Relaxed structures: P4/nmm LiOH(001) on Cmc21 SrBi2Ta2O9(100)

5 cells of LiOH(001) on 2 of SrBi2Ta2O9(100), with [2-10] along [01-1]; the film is strained by −0.1% and −0.4% in the plane and +0.5% along its normal. The learned potential PET-MAD placed the film on the substrate, for up to three pairs of terminations. DFT then relaxed up to 6 Å on each side of the interface, with the rest of the substrate held and the rest of the film rigid, and the same atoms of each slab alone.

The interface (16 Bi, 50 H, 50 Li, 122 O, 8 Sr and 16 Ta atoms), relaxed in r2SCAN+rVV10:
262
Lattice="5.518 5.5331 0 -5.518 5.5331 0 0 0 60.48" pbc="T T F"
O -1.363 5.213 7.414
O 4.155 5.213 7.414
O -4.125 5.875 7.415
O 1.394 5.875 7.415
Bi -0.221 0.95 8.524
Bi -2.981 4.596 8.512
Bi 2.537 4.596 8.512
Bi -0.221 6.483 8.524
O 0.115 4.758 9.825
O -2.646 6.312 9.825
O 2.872 6.312 9.825
O 0.115 10.291 9.825
O -1.224 2.709 11.564
O 1.533 2.82 11.57
Ta 0.074 4.178 11.625
Ta -2.684 6.886 11.626
Ta 2.834 6.886 11.626
O -1.224 8.242 11.564
O 1.533 8.353 11.57
Ta 0.074 9.712 11.625
O -1.313 5.49 12.086
O 4.205 5.49 12.086
O -4.073 5.575 12.085
O 1.445 5.575 12.085
Sr 0.033 1.392 13.702
O 0.132 3.922 13.702
Sr -2.725 4.141 13.702
Sr 2.792 4.141 13.702
Sr 0.034 6.925 13.702
O -2.627 7.144 13.702
O 2.891 7.144 13.702
O 0.132 9.455 13.702
O -1.349 5.449 15.415
O 4.169 5.449 15.415
O -4.108 5.617 15.415
O 1.41 5.617 15.415
O -1.154 2.648 15.803
O 1.605 2.885 15.803
Ta 0.073 4.16 15.804
Ta -2.685 6.906 15.804
Ta 2.832 6.906 15.804
O -1.154 8.182 15.803
O 1.605 8.418 15.803
Ta 0.073 9.693 15.804
O 0.152 4.501 17.652
O -2.607 6.566 17.652
O 2.911 6.565 17.652
O 0.152 10.034 17.652
Bi -0.213 1.216 18.647
Bi -2.972 4.317 18.647
Bi 2.546 4.317 18.647
Bi -0.213 6.749 18.647
O -1.463 2.712 19.858
O 1.296 2.821 19.858
O -1.463 5.478 19.923
O 4.055 5.479 19.923
O -4.222 5.588 19.923
O 1.296 5.588 19.923
O -1.463 8.245 19.858
O 1.296 8.354 19.858
Bi -0.213 3.983 21.135
Bi -2.972 7.083 21.135
Bi 2.546 7.083 21.135
Bi -0.213 9.516 21.135
O 0.152 1.734 22.129
O -2.607 3.799 22.129
O 2.911 3.799 22.129
O 0.152 7.267 22.129
Ta 0.074 1.393 23.978
Ta -2.685 4.14 23.978
Ta 2.833 4.14 23.978
O -1.154 5.415 23.978
O 4.364 5.415 23.978
O -3.913 5.651 23.978
O 1.605 5.651 23.978
Ta 0.073 6.926 23.978
O -1.349 2.682 24.367
O 1.41 2.851 24.367
O -1.349 8.215 24.367
O 1.41 8.384 24.367
O 0.132 1.156 26.079
Sr 0.033 4.158 26.079
O -2.627 4.377 26.079
O 2.891 4.378 26.079
O 0.132 6.689 26.079
Sr -2.725 6.908 26.079
Sr 2.792 6.908 26.079
Sr 0.034 9.691 26.079
O -1.312 2.716 27.699
O 1.421 2.798 27.748
O -1.315 8.258 27.75
O 1.456 8.348 27.699
Ta -2.666 4.129 28.147
Ta 0.1 6.941 28.145
Ta 0.059 1.389 28.173
Ta 2.818 4.106 28.181
O -1.219 5.498 28.19
O 4.293 5.454 28.217
O -3.994 5.577 28.213
O 1.522 5.577 28.199
O 0.008 1.875 30.012
O 2.806 3.631 29.999
O -2.551 3.665 29.953
O 0.21 7.525 29.956
Bi -0.435 9.295 30.962
Bi 0.38 3.691 31.117
Bi -2.726 6.659 31.607
Bi 2.698 7.899 31.633
O 1.345 9.377 32.19
O -1.187 7.88 32.266
O 1.398 2.414 32.407
O -1.246 3.425 32.456
H -0.319 1.064 33.008
H 1.744 4.305 33.335
H -3.086 4.89 33.312
O -2.708 5.744 33.616
H 1.308 8.434 33.699
H -1.422 8.609 33.725
O -0.565 0.904 33.921
O 1.022 4.658 33.864
Li 0.217 2.791 34.263
Li -0.849 4.96 34.323
O 1.785 7.9 34.359
Li -4.385 6.118 34.746
O -1.535 8.885 34.656
Li 1.281 6.184 34.923
Li 3.534 7.279 34.862
Li 4.536 5.029 35.066
Li -2.144 7.179 35.124
Li 2.323 3.936 35.264
O -1.288 3.436 35.497
Li -3.105 3.789 35.474
Li 0.079 8.309 35.455
O 1.617 2.178 35.682
O -0.476 6.429 35.702
O 2.902 5.721 35.929
O 0.792 10.149 35.907
H -0.873 3.55 36.357
H 1.255 2.067 36.566
H -0.52 6.03 36.576
H -4.757 4.895 36.827
H 2.939 5.795 36.885
H -0.558 1.153 37.224
H 0.851 4.511 37.228
H -2.655 5.659 37.22
H 1.822 7.609 37.23
H -1.572 8.889 37.216
O -0.41 1.144 38.175
O 0.694 4.463 38.175
O -2.617 5.57 38.175
O 1.797 7.783 38.175
O -1.514 8.89 38.175
Li 0.141 2.804 39.023
Li -3.169 3.91 39.023
Li 2.349 3.909 39.023
Li -0.962 5.016 39.023
Li 4.556 5.017 39.023
Li -4.273 6.122 39.023
Li 1.245 6.123 39.023
Li -2.066 7.23 39.023
Li 3.452 7.229 39.023
Li 0.141 8.336 39.023
O 1.797 2.249 39.871
O -1.514 3.356 39.871
O 2.9 5.569 39.871
O -0.411 6.676 39.871
O 0.693 9.996 39.871
H 1.796 2.249 40.835
H -1.514 3.356 40.835
H 2.9 5.569 40.835
H -0.411 6.676 40.835
H 0.693 9.996 40.835
H -0.409 1.144 41.317
H 0.694 4.464 41.317
H -2.617 5.571 41.317
H 1.798 7.784 41.317
H -1.513 8.891 41.317
O -0.41 1.144 42.281
O 0.694 4.463 42.281
O -2.617 5.57 42.281
O 1.797 7.783 42.281
O -1.514 8.89 42.281
Li 0.141 2.804 43.128
Li -3.169 3.91 43.128
Li 2.349 3.909 43.129
Li -0.962 5.016 43.129
Li 4.556 5.017 43.128
Li -4.273 6.122 43.129
Li 1.245 6.123 43.128
Li -2.066 7.23 43.128
Li 3.452 7.229 43.129
Li 0.141 8.336 43.129
O 1.797 2.249 43.976
O -1.514 3.356 43.976
O 2.9 5.569 43.976
O -0.411 6.676 43.976
O 0.693 9.996 43.976
H 1.796 2.249 44.94
H -1.514 3.356 44.94
H 2.9 5.569 44.94
H -0.411 6.676 44.94
H 0.693 9.996 44.94
H -0.409 1.144 45.423
H 0.694 4.464 45.423
H -2.617 5.571 45.423
H 1.798 7.784 45.423
H -1.513 8.891 45.423
O -0.41 1.144 46.387
O 0.694 4.463 46.387
O -2.617 5.57 46.387
O 1.797 7.783 46.387
O -1.514 8.89 46.387
Li 0.141 2.804 47.234
Li -3.169 3.91 47.234
Li 2.349 3.909 47.235
Li -0.962 5.016 47.235
Li 4.556 5.017 47.234
Li -4.273 6.122 47.235
Li 1.245 6.123 47.234
Li -2.066 7.23 47.234
Li 3.452 7.229 47.235
Li 0.141 8.336 47.235
O 1.797 2.249 48.082
O -1.514 3.356 48.082
O 2.9 5.569 48.082
O -0.411 6.676 48.082
O 0.693 9.996 48.082
H 1.791 2.244 49.041
H -1.52 3.351 49.041
H 2.894 5.564 49.041
H -0.417 6.671 49.041
H 0.687 9.991 49.041
H -0.431 1.146 49.516
H 0.672 4.466 49.516
H -2.638 5.573 49.516
H 1.776 7.786 49.516
H -1.535 8.893 49.516
O -0.421 1.154 50.475
O 0.683 4.474 50.475
O -2.628 5.58 50.475
O 1.786 7.794 50.475
O -1.524 8.9 50.475
Li 0.13 2.815 51.323
Li -3.181 3.922 51.323
Li 2.335 3.919 51.325
Li -0.976 5.026 51.325
Li 4.544 5.029 51.323
Li -4.287 6.132 51.325
Li 1.233 6.135 51.323
Li -2.077 7.242 51.323
Li 3.439 7.239 51.325
Li 0.128 8.346 51.325
O 1.785 2.26 52.168
O -1.526 3.366 52.168
O 2.889 5.579 52.168
O -0.422 6.686 52.168
O 0.682 10.006 52.168
H 1.784 2.251 53.125
H -1.527 3.358 53.125
H 2.887 5.571 53.125
H -0.423 6.678 53.125
H 0.68 9.998 53.125

The strained slab of P4/nmm LiOH(001) alone (50 H, 50 Li and 50 O atoms), relaxed in r2SCAN+rVV10:
150
Lattice="5.518 5.5331 0 -5.518 5.5331 0 0 0 33.6" pbc="T T F"
H -0.384 1.122 6.799
H 0.719 4.444 6.8
H -2.595 5.545 6.803
H 1.823 7.762 6.803
H -1.489 8.863 6.799
O -0.384 1.126 7.756
O 0.719 4.447 7.757
O -2.592 5.552 7.759
O 1.824 7.766 7.76
O -1.488 8.871 7.756
Li 0.167 2.787 8.598
Li -3.144 3.893 8.604
Li 2.375 3.895 8.6
Li -0.937 5.001 8.602
Li 4.582 4.999 8.597
Li -4.247 6.109 8.603
Li 1.271 6.107 8.602
Li -2.041 7.213 8.601
Li 3.479 7.214 8.603
Li 0.167 8.321 8.602
O 1.824 2.235 9.448
O -1.485 3.341 9.45
O 2.929 5.553 9.448
O -0.384 6.661 9.449
O 0.719 9.981 9.449
H 1.808 2.228 10.408
H -1.497 3.332 10.409
H 2.917 5.543 10.408
H -0.397 6.653 10.409
H 0.7 9.974 10.409
H -0.393 1.122 10.891
H 0.71 4.442 10.891
H -2.6 5.549 10.891
H 1.815 7.763 10.891
H -1.497 8.867 10.891
O -0.383 1.129 11.851
O 0.721 4.449 11.851
O -2.59 5.555 11.851
O 1.824 7.768 11.851
O -1.487 8.875 11.851
Li 0.169 2.789 12.698
Li -3.142 3.895 12.698
Li 2.376 3.894 12.699
Li -0.935 5.001 12.699
Li 4.583 5.002 12.698
Li -4.246 6.107 12.699
Li 1.272 6.108 12.698
Li -2.039 7.215 12.698
Li 3.479 7.214 12.699
Li 0.168 8.321 12.699
O 1.824 2.234 13.546
O -1.487 3.341 13.546
O 2.927 5.554 13.546
O -0.384 6.661 13.546
O 0.72 9.981 13.546
H 1.823 2.234 14.51
H -1.487 3.341 14.51
H 2.927 5.554 14.51
H -0.384 6.661 14.51
H 0.72 9.981 14.51
H -0.383 1.129 14.992
H 0.721 4.449 14.992
H -2.59 5.556 14.992
H 1.825 7.769 14.992
H -1.486 8.876 14.992
O -0.383 1.129 15.957
O 0.721 4.449 15.957
O -2.59 5.555 15.957
O 1.824 7.768 15.957
O -1.487 8.875 15.957
Li 0.169 2.789 16.804
Li -3.142 3.895 16.804
Li 2.376 3.894 16.805
Li -0.935 5.001 16.805
Li 4.583 5.002 16.804
Li -4.246 6.107 16.805
Li 1.272 6.108 16.804
Li -2.039 7.215 16.804
Li 3.479 7.214 16.805
Li 0.168 8.321 16.805
O 1.824 2.234 17.652
O -1.487 3.341 17.652
O 2.927 5.554 17.652
O -0.384 6.661 17.652
O 0.72 9.981 17.652
H 1.823 2.234 18.616
H -1.487 3.341 18.616
H 2.927 5.554 18.616
H -0.384 6.661 18.616
H 0.72 9.981 18.616
H -0.383 1.129 19.098
H 0.721 4.449 19.098
H -2.59 5.556 19.098
H 1.825 7.769 19.098
H -1.486 8.876 19.098
O -0.383 1.129 20.062
O 0.721 4.449 20.062
O -2.59 5.555 20.062
O 1.824 7.768 20.062
O -1.487 8.875 20.062
Li 0.169 2.789 20.91
Li -3.142 3.895 20.91
Li 2.376 3.894 20.91
Li -0.935 5.001 20.91
Li 4.583 5.002 20.91
Li -4.246 6.107 20.91
Li 1.272 6.108 20.91
Li -2.039 7.215 20.91
Li 3.479 7.214 20.91
Li 0.168 8.321 20.91
O 1.824 2.234 21.758
O -1.487 3.341 21.758
O 2.927 5.554 21.758
O -0.384 6.661 21.758
O 0.72 9.981 21.758
H 1.818 2.229 22.717
H -1.493 3.336 22.717
H 2.921 5.549 22.717
H -0.39 6.656 22.717
H 0.714 9.976 22.717
H -0.404 1.131 23.192
H 0.699 4.451 23.192
H -2.611 5.558 23.192
H 1.803 7.771 23.192
H -1.508 8.878 23.192
O -0.394 1.139 24.151
O 0.71 4.459 24.151
O -2.601 5.565 24.151
O 1.813 7.779 24.151
O -1.497 8.885 24.151
Li 0.157 2.8 24.999
Li -3.154 3.907 24.999
Li 2.362 3.904 25.001
Li -0.949 5.011 25.001
Li 4.571 5.014 24.999
Li -4.26 6.117 25.001
Li 1.26 6.12 24.999
Li -2.05 7.227 24.999
Li 3.466 7.224 25.001
Li 0.155 8.331 25.001
O 1.812 2.244 25.844
O -1.499 3.351 25.844
O 2.916 5.564 25.844
O -0.395 6.671 25.844
O 0.709 9.991 25.844
H 1.811 2.236 26.801
H -1.5 3.343 26.801
H 2.914 5.556 26.801
H -0.396 6.663 26.801
H 0.707 9.983 26.801
